Relaxed structures: amorphous Sb50Se27S23

A learned potential made each cell by melting and quenching, and DFT then relaxed it at 0 K.

A cell of the glass, with its volume free (23 S, 50 Sb and 27 Se atoms), relaxed in r2SCAN+rVV10:
100
Lattice="14.4641 0 0 0 14.4641 0 0 0 14.4641" pbc="T T T"
Sb 12.716 0.32 0.045
Sb 7.992 13.999 0.267
Sb 2.306 12.136 0.502
Se 10.173 12.511 0.494
Sb 9.402 7.919 0.667
Se 11.721 3.728 0.858
Sb 0.825 8.293 1.356
Se 11.813 7.676 1.67
S 3.239 8.054 1.678
Sb 12.881 11.049 1.689
Sb 6.26 12.227 1.695
Sb 4.74 0.206 1.985
Se 13.831 13.424 2.014
Sb 8.471 5.564 2.123
Sb 7.349 1.492 2.414
S 2.367 4.231 2.758
Sb 11.257 5.352 2.857
Sb 8.611 9.567 2.964
Se 6.257 8.476 3.063
Sb 1.461 1.991 3.295
Se 0.297 10.002 3.256
Se 10.74 1.308 3.518
S 3.943 11.063 3.563
S 11.345 11.032 3.674
S 13.729 2.945 3.873
Sb 4.463 5.177 3.925
Sb 9.636 13.445 3.953
Sb 0.092 5.22 4.381
Se 7.316 0.011 4.569
S 9.581 7.942 4.597
Se 5.541 2.985 4.741
Sb 11.95 8.76 4.679
Sb 2.266 12.442 4.753
Se 2.114 7.817 5.124
Sb 5.203 9.668 5.133
S 9.634 4.354 5.296
S 3.932 14.077 5.445
S 6.602 6.286 5.746
Sb 7.643 11.198 5.763
Sb 9.931 1.91 5.929
Sb 2.528 1.696 6.005
Sb 12.661 12.183 6.116
S 0.404 0.381 6.273
Se 12.827 6.395 6.256
S 10.5 13.442 6.343
Sb 3.29 5.9 6.5
Se 1.193 4.361 6.604
Sb 7.058 4.188 6.927
S 11.798 10.037 6.908
Sb 0.948 9.172 7.084
Se 2.551 11.276 7.066
Se 12.02 2.606 7.315
Sb 10.971 4.99 7.302
Sb 8.732 8.997 7.426
Sb 5.882 0.734 7.839
Sb 6.169 7.648 7.885
Se 6.408 12.302 7.867
Se 4.743 3.537 8.129
Sb 0.9 13.992 8.524
S 13.378 12.532 8.553
S 2.253 8.052 8.8
S 7.961 1.224 9.057
Se 7.574 5.879 9.183
Sb 8.653 12.484 9.277
S 8.757 10.049 9.709
Se 14.271 1.504 9.944
Se 4.605 0.326 10.091
S 12.438 4.982 10.131
S 13.537 9.389 10.07
Sb 12.006 0.267 10.223
Sb 4.828 4.928 10.362
Sb 10.226 3.933 10.568
Se 5.099 8.792 10.708
Se 2.097 11.349 10.824
Sb 4.724 11.384 10.899
Sb 1.275 8.821 10.973
Sb 2.712 3.14 11.326
Sb 11.858 8.05 11.338
Sb 6.902 0.774 11.38
S 7.523 12.807 11.421
Se 1.446 5.374 11.667
S 6.313 3.659 11.892
Se 10.904 1.911 12.046
Sb 7.304 8.243 12.112
Sb 13.137 12.978 12.247
Sb 13.539 4.644 12.338
Se 9.633 5.551 12.548
Sb 10.557 11.691 12.476
Sb 1.85 14.144 12.881
S 13.348 7.031 12.971
S 11.511 9.594 13.283
S 7.489 10.134 13.532
Sb 4.588 0.508 13.601
Sb 4.483 3.38 13.595
Sb 3.801 8.303 13.748
Se 5.87 6.802 13.876
Sb 4.843 11.07 13.872
Se 0.711 10.235 14.035
Se 0.559 1.559 14.164
Sb 9.294 3.787 14.438

A cell of the glass, with its volume free (23 S, 50 Sb and 27 Se atoms), relaxed in r2SCAN+rVV10:
100
Lattice="14.3982 0 0 0 14.3982 0 0 0 14.3982" pbc="T T T"
S 11.879 5.958 0.038
Sb 11.087 11.81 0.073
S 14.271 8.612 0.288
Sb 9.02 1.325 0.4
Se 12.633 0.332 0.531
S 4.842 10.652 0.545
Sb 5.856 14.084 0.465
Sb 8.302 9.325 0.8
Sb 2.667 11.735 0.826
Sb 8.3 4.02 0.881
Sb 0.745 0.769 1.138
Se 0.526 3.346 1.105
Se 4.184 3.453 1.374
Sb 12.185 7.913 1.46
S 3.667 13.839 1.625
Sb 11.252 4.209 1.752
Se 9.045 12.248 1.799
S 2.178 6.391 1.892
S 12.501 11.222 2.013
S 9.014 7.24 2.199
Sb 4.751 8.013 2.16
Se 6.607 0.791 2.797
Sb 2.222 4.175 2.95
Sb 6.213 3.328 2.964
S 6.512 9.619 3.143
S 3.183 9.5 3.342
S 13.411 6.072 3.411
Sb 0.83 8.067 3.485
S 11.914 1.641 3.727
Sb 10.82 12.062 3.655
Sb 9.646 2.524 4.211
S 5.19 6.541 4.162
Sb 7.98 8.033 4.256
Sb 0.153 13.462 4.541
Se 1.01 1.498 4.747
Se 9.842 9.918 4.86
Sb 11.665 6.743 5.043
Se 13.504 9.823 5.058
Sb 2.923 12.632 5.071
Sb 13.256 2.946 5.332
S 1.801 7.024 5.513
Sb 3.926 8.23 5.602
Se 10.511 4.421 5.812
Se 5.934 11.96 5.929
Sb 6.583 0.095 6.103
S 9.027 13.508 6.067
Se 6.932 4.12 6.613
Se 3.558 0.204 6.717
Sb 4.328 4.133 6.85
Se 2.191 10.869 6.823
Sb 12.916 13.155 6.942
Sb 8.261 11.36 7.005
Se 13.123 6.441 7.161
Sb 13.785 8.945 7.428
Sb 12.847 1.491 7.804
Se 4.289 6.57 7.866
Sb 7.317 7.714 7.91
Sb 11.101 10.042 8.036
Sb 9.963 1.478 8.147
Se 9.934 7.714 8.076
Sb 4.244 10.814 8.439
Sb 6.582 0.362 9.046
S 1.338 4.501 9.019
Se 4.48 2.874 9.071
Sb 7.19 5.025 9.065
Sb 3.879 13.646 9.191
Sb 0.14 13.001 9.326
Sb 10.373 13.258 9.308
Sb 10.044 4.914 9.447
S 7.876 12.628 9.392
Sb 1.886 7.238 9.52
S 6.695 9.02 9.906
Sb 13.507 4.676 10.188
Se 2.606 9.86 10.306
Se 10.325 2.545 10.516
S 11.351 10.241 10.47
Sb 13.86 10.465 10.61
Sb 2.162 2.903 10.78
Se 14.096 7.064 11.231
Sb 3.905 6.588 11.5
Sb 8.546 8.724 11.583
S 10.633 13.788 11.667
Sb 13.13 14.234 11.718
Se 9.435 5.749 11.843
S 14.224 3.225 11.937
Sb 7.816 1.619 12.117
S 4.843 12.846 12.085
S 3.102 4.473 12.445
Sb 2.355 12.562 12.411
Sb 7.192 4.412 12.528
Sb 5.39 10.433 12.509
Se 7.895 11.157 12.696
Se 13.712 11.866 12.87
Se 1.695 0.622 13.023
Se 5.414 1.727 13.323
S 2.788 7.88 13.262
Se 6.968 7.743 13.484
Sb 0.815 6.482 13.798
Sb 11.458 2.446 13.872
Se 10.708 9.206 13.863

A cell of the glass, with its volume free (23 S, 50 Sb and 27 Se atoms), relaxed in r2SCAN+rVV10:
100
Lattice="14.3798 0 0 0 14.3798 0 0 0 14.3798" pbc="T T T"
Se 6.633 4.897 0.032
Sb 12.4 7.052 0.07
Sb 14.311 13.772 0.321
Se 4.901 1.399 0.409
Sb 2.705 2.939 0.372
Se 0.234 4.885 0.494
Se 11.883 2.261 0.665
S 7.74 12.957 0.662
Sb 7.161 9.728 0.763
Se 5.099 8.152 0.87
Sb 12.974 10.621 0.968
Sb 9.269 7.857 1.527
Sb 10.029 4.013 1.662
Sb 9.523 14.284 1.773
S 13.859 8.691 2.184
Sb 4.478 12.32 2.152
Sb 6.044 3.866 2.375
S 1.979 2.219 2.604
S 4.01 5.467 2.628
Sb 13.696 3.798 2.684
S 11.73 5.433 2.838
Sb 0.562 0.096 3.098
Se 7.886 1.277 3.235
S 7.766 5.365 3.376
S 2.807 8.911 3.365
Se 6.191 10.7 3.372
Sb 1.875 11.832 3.382
Sb 12.59 12.14 3.401
Sb 5.109 8.076 3.463
Se 4.882 0.001 3.649
S 10.171 8.944 3.585
Sb 9.809 12.336 3.933
Sb 10.1 2.36 4.043
Se 0.58 5.661 4.134
Sb 12.384 8.073 4.145
Sb 2.909 4.628 4.698
Se 13.116 10.441 5.282
Se 5.947 3.06 5.495
Sb 1.77 8.294 5.521
Sb 8.39 4.185 5.605
Sb 5.122 13.144 5.903
Sb 10.862 14.111 5.977
S 12.656 3.218 6.051
S 3.48 6.6 6.114
Sb 2.273 12.479 6.163
Se 10.71 6.345 6.405
Sb 0.379 1.91 6.497
S 8.443 14.152 6.47
S 6.091 8.934 6.866
Sb 6.954 6.605 6.955
Sb 7.818 10.653 7.068
Sb 13.093 5.385 7.179
Se 2.737 10.102 7.168
Sb 5.232 1.338 7.338
Sb 11.442 11.655 7.553
Se 1.684 3.651 7.978
Se 13.988 0.395 8.388
Se 8.722 3.033 8.47
Se 13.541 8.495 8.586
Sb 7.724 0.548 8.705
Sb 9.29 6.455 8.684
Sb 11.315 2.264 8.803
Sb 14.022 11.054 8.915
Sb 5.558 4.907 8.971
Sb 9.616 9.338 9.048
Se 6.674 11.978 8.991
Sb 3.052 0.109 9.434
Se 12.339 4.585 9.517
Se 10.347 13.186 9.508
S 3.957 6.649 9.628
Sb 1.22 2.235 10.173
S 5.904 8.923 10.274
Sb 3.89 10.718 10.437
S 7.127 5.395 10.834
Sb 12.079 8.653 10.786
S 4.933 0.34 10.942
Sb 2.075 5.655 10.931
S 2.044 9.117 10.9
S 1.939 12.833 10.973
Sb 7.771 10.361 11.072
S 12.976 10.894 11.194
Sb 12.126 13.922 11.229
S 11.192 1.839 11.254
S 3.161 3.506 11.307
Sb 5.799 7.099 12.059
S 13.967 7.487 12.46
Sb 8.205 13.736 12.749
Se 4.847 11.21 12.776
Sb 6.109 2.804 12.902
Se 8.094 8.142 12.876
Sb 3.463 13.535 12.9
Se 11.016 5.397 12.957
Sb 12.966 3.632 13.096
S 2.817 6.386 13.168
Se 10.687 13.095 13.236
Sb 1.703 8.575 13.271
Se 1.132 1.293 13.377
Se 8.482 1.862 13.392
Sb 10.737 9.467 13.977
Se 1.71 11.955 14.368

A cell of the glass, with its volume free (23 S, 50 Sb and 27 Se atoms), relaxed in r2SCAN+rVV10:
100
Lattice="14.3278 0 0 0 14.3278 0 0 0 14.3278" pbc="T T T"
Se 11.813 11.436 0.141
S 0.586 2.469 0.423
Se 3.043 12.58 0.498
Se 6.844 5.981 0.645
Se 8.994 9.1 0.669
Sb 13.379 4.355 0.805
Sb 2.597 9.004 0.944
S 7.831 2.773 1.046
Sb 9.293 6.564 1.336
Sb 2.854 2.945 1.382
Sb 9.637 1.139 1.538
S 12.274 7.852 1.516
S 6.373 12.417 1.746
Sb 13.898 12.962 1.803
S 1.486 7.231 2.244
Se 4.906 9.053 2.222
Sb 10.582 11.331 2.444
Sb 6.14 2.122 2.726
Sb 4.122 13.212 2.798
Se 0.223 10.627 2.891
S 11.907 13.324 3.212
S 1.354 14.204 3.266
Sb 12.413 9.298 3.538
Sb 7.865 14.189 3.54
Sb 12.98 1.973 3.789
S 3.34 5.243 4.04
Sb 10.563 3.51 4.277
S 11.941 5.598 4.261
Sb 2.681 7.591 4.347
S 8.779 8.665 4.252
Se 3.371 11.275 4.335
S 6.758 3.782 4.436
Sb 14.185 4.536 4.414
Sb 7.453 10.712 4.96
Se 3.188 2.194 5.157
Sb 1.483 13.058 5.446
Sb 8.355 6.601 5.493
Se 9.858 11.683 5.468
Se 8.856 1.197 5.572
S 0.481 7.444 5.588
Sb 4.741 4.219 5.825
S 5.694 13.628 5.79
Se 5.887 7.246 6.007
S 12.948 11.103 6.239
Sb 13.345 0.878 6.439
Sb 3.608 0.269 6.822
Sb 0.626 9.648 6.809
Se 10.445 3.452 6.92
Sb 11.16 9.631 7.057
Sb 13.955 3.646 7.205
Sb 9.698 13.702 7.235
S 7.139 10.582 7.403
Sb 11.736 5.577 7.492
S 8.912 7.19 7.836
S 5.837 2.068 8.017
Se 3.238 8.371 7.958
Sb 6.831 13.039 7.961
Sb 4.019 10.876 8.176
Sb 2.242 4.415 8.254
Sb 6.558 7.75 8.512
Sb 7.57 3.799 8.555
Se 13.413 8.458 8.566
Se 1.727 12.025 8.965
Se 10.452 10.827 9.253
S 2.36 2.269 9.426
Se 12.937 14.165 9.622
Se 5.948 5.488 9.811
Sb 10.515 1.32 9.899
Se 1.38 5.885 10.25
Sb 12.927 10.528 10.249
Sb 4.73 2.198 10.256
Sb 10.973 5.772 10.282
Se 5.006 10.352 10.541
Sb 3.543 7.994 10.689
S 4.535 14.145 10.703
Se 8.139 2.565 10.762
Sb 12.361 3.382 10.836
Se 7.941 12.677 10.969
S 7.984 7.992 11.464
Se 1.405 9.263 11.506
Sb 2.404 11.676 11.474
Sb 14.223 0.402 11.778
Sb 8.402 5.525 11.914
Sb 10.396 13.521 11.889
Sb 12.112 8.307 11.99
Sb 1.294 4.021 12.206
Sb 6.432 14.245 12.432
Sb 9.561 9.613 12.463
Se 0.081 12.261 12.608
S 12.373 0.602 13.447
Sb 4.017 4.131 13.368
Sb 11.345 2.946 13.509
S 0.124 5.812 13.455
Se 3.74 7.331 13.53
S 10.367 5.841 13.558
Se 3.76 1.524 13.741
Sb 5.382 11.891 13.885
Se 8.956 13.649 14.119
Sb 6.119 8.388 14.297
Sb 13.45 9.351 14.314

A cell of the glass, with its volume free (23 S, 50 Sb and 27 Se atoms), relaxed in r2SCAN+rVV10:
100
Lattice="14.3265 0 0 0 14.3265 0 0 0 14.3265" pbc="T T T"
Sb 12.438 13.685 0.18
S 7.717 11.621 0.399
Sb 13.106 4.129 0.502
Se 0.021 11.968 0.604
Se 8.156 4.23 0.708
S 11.761 7.129 0.826
Sb 9.306 9.767 0.771
Sb 4.833 1.55 0.866
Sb 12.602 9.856 0.896
Se 1.072 5.223 0.986
Se 0.105 1.941 1.086
S 3.662 10.58 1.59
Sb 8.787 13.629 1.767
S 4.909 5.018 2.091
S 11.053 12.704 2.113
S 5.292 13.769 2.115
S 7.872 8.285 2.181
Sb 4.434 8.351 2.337
S 14.293 8.927 2.476
Sb 9.452 6.382 2.593
Sb 2.351 2.661 2.788
Sb 6.564 3.348 2.807
Sb 11.934 1.41 2.88
Se 11.891 4.063 2.874
S 1.86 0.305 3.355
S 9.546 1.453 3.744
Sb 13.976 11.06 3.764
Sb 7.516 11.993 3.795
Sb 13.997 5.917 4.008
Sb 2.233 7.364 4.051
Sb 4.119 14.113 4.246
Se 7.56 5.535 4.435
S 1.947 11.51 4.446
S 10.79 7.384 4.523
Se 4.479 2.375 4.626
Se 9.782 11.005 4.601
Se 0.901 3.753 4.756
Se 4.982 9.473 5.089
Sb 13.452 1 5.41
S 7.06 13.818 5.43
Sb 9.015 8.716 5.582
Sb 9.542 4.431 5.838
Sb 3.527 5.525 5.783
Se 12.28 12.998 5.805
Sb 2.255 9.501 5.989
Se 13.688 9.523 5.974
Sb 9.229 0.712 6.088
S 7.92 2.715 6.608
Sb 5.613 7.362 6.562
S 11.774 2.235 6.716
Sb 13.083 5.828 6.882
Se 7.159 10.795 7.402
Sb 14.024 11.801 7.365
S 10.324 9.306 7.608
Sb 1.355 6.857 7.677
Sb 5.592 12.855 7.913
Sb 3.283 3.03 8.009
Sb 13.861 3.252 8.045
Se 9.066 5.709 8.136
Sb 9.149 12.447 8.657
S 5.397 4.086 8.807
Sb 10.98 7.288 8.847
Se 4.364 8.053 8.826
S 7.33 14.16 9.024
Sb 0.502 0.034 9.238
Se 1.725 4.597 9.367
Se 12.474 11.229 9.357
Sb 10.067 2.756 9.471
Sb 6.591 9.458 9.726
Se 10.786 0.201 9.914
Sb 3.207 0.783 9.92
Se 1.704 10.107 10.046
S 5.041 11.44 9.993
Sb 0.092 8.059 10.186
Sb 4.726 5.756 10.509
Sb 12.585 3.701 10.55
Se 8.747 11.139 10.861
Sb 0.052 11.958 11.016
Se 7.125 6.153 11.196
Sb 13.689 1.189 11.627
Sb 6.36 2.337 11.727
S 1.24 6.565 11.8
Sb 2.004 2.257 12.113
Sb 8.999 3.641 12.056
Sb 6.33 12.106 12.207
Sb 9.503 14.119 12.167
Se 12.959 9.302 12.63
Se 3.529 12.702 12.608
Se 5.72 9.57 12.696
Sb 11.288 7.247 12.757
Se 11.171 12.223 12.783
Se 8.962 8.381 12.91
S 4.904 3.869 13.048
Se 10.408 1.849 13.469
S 6.553 0.74 13.593
Sb 3.245 10.102 13.551
Sb 2.366 0.179 14.095
Sb 1.088 7.52 14.061
Sb 6.178 5.712 14.265
S 3.572 7.382 14.32

A cell of the glass, with its volume free (23 S, 50 Sb and 27 Se atoms), relaxed in r2SCAN+rVV10:
100
Lattice="14.3488 0 0 0 14.3488 0 0 0 14.3488" pbc="T T T"
Se 3.514 10.977 0.054
S 12.359 7.774 0.375
Se 10.965 1.817 0.62
Se 14.336 11.609 0.553
Sb 2.328 0.13 0.67
Sb 7.434 3.02 0.76
Sb 12.362 13.671 0.776
Se 2.559 2.747 0.866
Sb 13.3 2.855 1.176
Sb 8.851 8.728 1.286
Se 5.221 14.099 1.47
Sb 13.888 6.516 1.924
Se 2.628 7.348 2.043
Sb 6.448 10.006 2.303
Se 10.616 10.415 2.302
S 8.058 4.792 2.408
Sb 5.012 6.329 2.603
Sb 9.14 12.567 2.621
Sb 5.416 2.045 2.703
Se 11.777 5.259 2.987
Sb 1.528 9.583 2.951
Se 1.827 13.959 3.211
S 13.472 1.82 3.435
Sb 4.139 12.707 3.418
S 13.818 8.378 3.562
Sb 9.388 3.264 3.808
Se 7.649 1.227 3.912
S 7.407 11.491 4.026
Se 6.093 8.095 4.095
S 0.855 5.013 4.184
Sb 12.541 11.834 4.317
Sb 2.547 3.142 4.362
S 10.638 13.379 4.414
Sb 13.115 3.872 4.766
Se 4.452 4.916 4.762
Sb 10.739 8.354 5.191
Se 2.359 9.722 5.41
Se 8.941 4.838 5.83
Sb 4.121 14.159 5.964
S 11.929 10.298 6.159
Sb 14.164 13.638 6.236
S 8.639 8.682 6.492
Sb 1.881 7.429 6.579
Sb 6.402 1.453 6.721
Se 11.939 6.55 6.704
S 11.22 1.653 6.751
Sb 4.865 11.51 6.861
Se 8.147 13.932 7.122
Sb 1.901 3.274 7.295
Sb 5.934 5.136 7.53
Sb 0.488 11.119 7.577
Sb 5.555 8.095 7.681
Sb 11.766 13.66 7.911
Sb 9.04 3.23 7.97
Sb 13.722 7.953 8.009
Sb 1.879 0.513 8.141
Sb 12.818 2.733 8.304
Sb 7.262 11.893 8.428
Sb 9.25 8.109 8.794
Sb 2.998 11.431 9.025
Sb 3.042 8.471 9.056
Se 5.255 1.463 9.18
Sb 3.98 3.758 9.182
S 7.665 4.954 9.298
Se 11.005 4.285 9.514
Se 0.066 5.915 9.537
S 10.025 10.366 9.505
S 6.943 8.554 9.686
S 12.517 0.787 9.802
Se 13.437 11.894 9.757
Se 8.953 1.206 10.288
S 6.122 12.767 10.448
Sb 12.15 9.745 10.567
Sb 0.983 0.371 10.894
Sb 6.999 2.627 11.324
Se 0.471 2.881 11.336
S 4.188 6.611 11.382
Se 1.159 9.241 11.691
Sb 10.769 2.635 11.817
Sb 13.546 6.801 11.903
Se 3.403 0.647 12.027
Se 10.067 7.404 11.966
Sb 7.972 13.309 12.005
Sb 6.447 6.491 12.321
Sb 2.832 3.168 12.455
S 8.903 3.98 12.623
Sb 5.44 10.345 12.736
Sb 1.491 11.646 12.835
S 12.355 4.713 12.886
Sb 8.921 9.666 12.904
S 6.691 0.78 13.032
S 11.292 13.07 13
Sb 2.823 7.746 13.21
Se 1.142 5.744 13.316
Sb 11.613 10.625 13.322
Se 5.598 4.447 13.873
S 7.016 11.782 13.947
Sb 10.643 6.063 14.123
S 5.901 8.214 14.095
S 14.171 0.808 14.298
